Relaxed point defects in MgGeP2 (I-42d)

Each is one defect in a periodic cell, named by the atoms that it adds and removes. Nearby atoms may have rearranged, and its site needn't be the most stable one. Unless it was free, the lattice is the bulk crystal's, which may come from another functional.

Mg in place of one Ge atom (Ge11Mg13P24, charge -2), relaxed in r2SCAN+rVV10:
48
Lattice="2.878 -8.6341 -5.2841 2.878 8.6341 -5.2841 8.6341 -2.878 5.2841" pbc="T T T"
Mg 5.743 -0.011 -10.518
Mg 5.793 -2.858 -7.96
Mg 5.71 2.845 -7.928
P 7.264 -1.294 -6.739
P 4.199 1.339 -6.664
P 4.317 -4.476 -6.629
Ge 5.754 -5.76 -5.303
Mg 2.883 -2.864 -5.28
Mg 8.547 -2.827 -5.318
Mg 5.751 0.002 -5.292
Ge 11.48 0.014 -5.288
Mg 2.891 2.869 -5.268
Ge 5.785 5.716 -5.282
Mg 8.646 2.807 -5.207
P 4.508 -7.204 -3.973
P 7.013 -4.326 -3.97
P 10.152 -1.402 -4.011
P 4.512 4.299 -3.96
P 12.739 -4.281 -3.912
P 4.433 -1.548 -3.893
P 7.087 1.482 -3.843
Ge 5.806 -8.699 -2.705
Mg 8.639 -5.755 -2.674
Ge 11.443 -2.781 -2.654
Ge 5.685 -2.949 -2.629
Mg 2.907 -0.058 -2.632
Mg 8.638 0.04 -2.588
Ge 5.838 2.915 -2.626
Ge 11.528 2.869 -2.614
Mg 8.63 5.759 -2.63
P 7.203 -7.366 -1.366
P 7.206 -1.675 -1.352
P 4.324 1.647 -1.357
P 10.075 -9.899 -1.299
P 4.324 -4.248 -1.268
P 10.065 -4.145 -1.337
P 1.438 -1.618 -1.267
P 10.097 1.631 -1.248
P 7.181 4.214 -1.241
Mg 5.794 0.007 -0.119
Ge 8.627 -2.905 0.008
Ge 8.637 2.922 0.016
P 4.239 -1.44 1.229
P 9.899 -7.179 1.295
P 9.911 -1.466 1.339
P 7.364 1.424 1.288
P 7.365 -4.332 1.352
Ge 8.636 -0.012 2.634

Mg in place of one Ge atom (Ge11Mg13P24, charge -1, atomic moments summing to 0.5 μB), relaxed in r2SCAN+rVV10:
48
Lattice="2.878 -8.6341 -5.2841 2.878 8.6341 -5.2841 8.6341 -2.878 5.2841" pbc="T T T"
Mg 5.747 -0.009 -10.527
Mg 5.763 -2.876 -7.967
P 7.247 -1.281 -6.771
P 4.199 1.359 -6.721
P 4.312 -4.481 -6.624
Ge 5.762 -5.754 -5.307
Mg 2.878 -2.884 -5.271
Mg 8.536 -2.82 -5.312
Mg 5.754 -0.005 -5.26
Ge 11.485 0.001 -5.288
Ge 5.789 5.719 -5.276
Mg 8.676 2.824 -5.22
Mg 2.876 2.861 -5.239
P 4.528 -7.217 -3.993
P 7.014 -4.317 -3.973
P 10.144 -1.39 -4
P 4.519 4.296 -3.96
P 12.744 -4.285 -3.927
P 4.41 -1.543 -3.891
P 7.075 1.529 -3.869
Ge 5.826 -8.697 -2.722
Mg 2.898 -5.789 -2.673
Mg 8.634 -5.755 -2.675
Ge 11.431 -2.822 -2.669
Ge 5.694 -2.938 -2.633
Mg 2.897 -0.059 -2.609
Mg 8.62 0.046 -2.596
Ge 5.829 2.93 -2.597
Ge 11.526 2.865 -2.607
Mg 8.641 5.754 -2.625
P 7.206 -7.372 -1.363
P 7.206 -1.667 -1.357
P 4.328 1.648 -1.352
P 10.078 -9.902 -1.297
P 4.33 -4.234 -1.274
P 10.06 -4.151 -1.326
P 1.433 -1.632 -1.258
P 10.079 1.629 -1.255
P 7.186 4.223 -1.231
Mg 5.794 0.009 -0.11
Ge 8.631 -2.895 0.012
Ge 8.624 2.916 0.029
P 4.253 -1.452 1.231
P 9.891 -7.197 1.315
P 7.357 1.422 1.298
P 7.375 -4.327 1.351
P 9.91 -1.473 1.355
Ge 8.632 -0.011 2.637

Ge in place of one Mg atom (Ge13Mg11P24, charge +2), relaxed in r2SCAN+rVV10:
48
Lattice="2.878 -8.6341 -5.2841 2.878 8.6341 -5.2841 8.6341 -2.878 5.2841" pbc="T T T"
Mg 5.787 -2.896 -7.869
Ge 8.603 -0.084 -7.896
Mg 5.699 2.914 -7.906
P 4.291 -4.515 -6.61
P 4.339 1.28 -6.579
P 7.188 -1.302 -6.528
Ge 5.72 -5.796 -5.327
Mg 2.902 2.907 -5.296
Mg 8.587 -2.957 -5.202
Ge 5.752 0.005 -5.25
Ge 11.496 -0.023 -5.237
Ge 5.727 5.792 -5.224
P 4.367 -7.273 -3.976
P 12.897 -4.253 -3.987
P 4.462 -1.453 -3.975
P 10.233 -1.464 -3.959
P 7.037 1.457 -3.966
P 6.937 -4.416 -3.9
P 4.475 4.332 -3.936
Mg 8.649 -5.781 -2.652
Mg 2.906 0.038 -2.678
Mg 8.626 0.005 -2.658
Mg 8.61 5.706 -2.674
Ge 5.721 -2.871 -2.643
Ge 11.549 -2.82 -2.637
Ge 5.771 2.885 -2.644
P 7.214 -7.412 -1.356
P 10.104 -4.152 -1.382
P 7.191 -1.611 -1.35
P 10.137 -9.997 -1.291
P 4.244 -4.086 -1.325
P 1.361 -1.498 -1.301
P 4.328 1.608 -1.324
P 10.093 1.615 -1.348
P 7.19 4.15 -1.29
Mg 5.735 -5.753 -0.058
Ge 8.657 -2.87 -0.066
Mg 11.5 -5.755 -0.027
Mg 5.797 0.03 -0.011
Ge 8.68 2.881 -0.047
Ge 11.507 5.753 -0.001
P 7.351 -4.293 1.239
P 9.895 -7.161 1.317
P 9.942 -1.454 1.261
P 4.163 -1.408 1.321
P 7.426 1.458 1.338
Ge 8.567 -5.716 2.594
Ge 8.701 -0.048 2.599
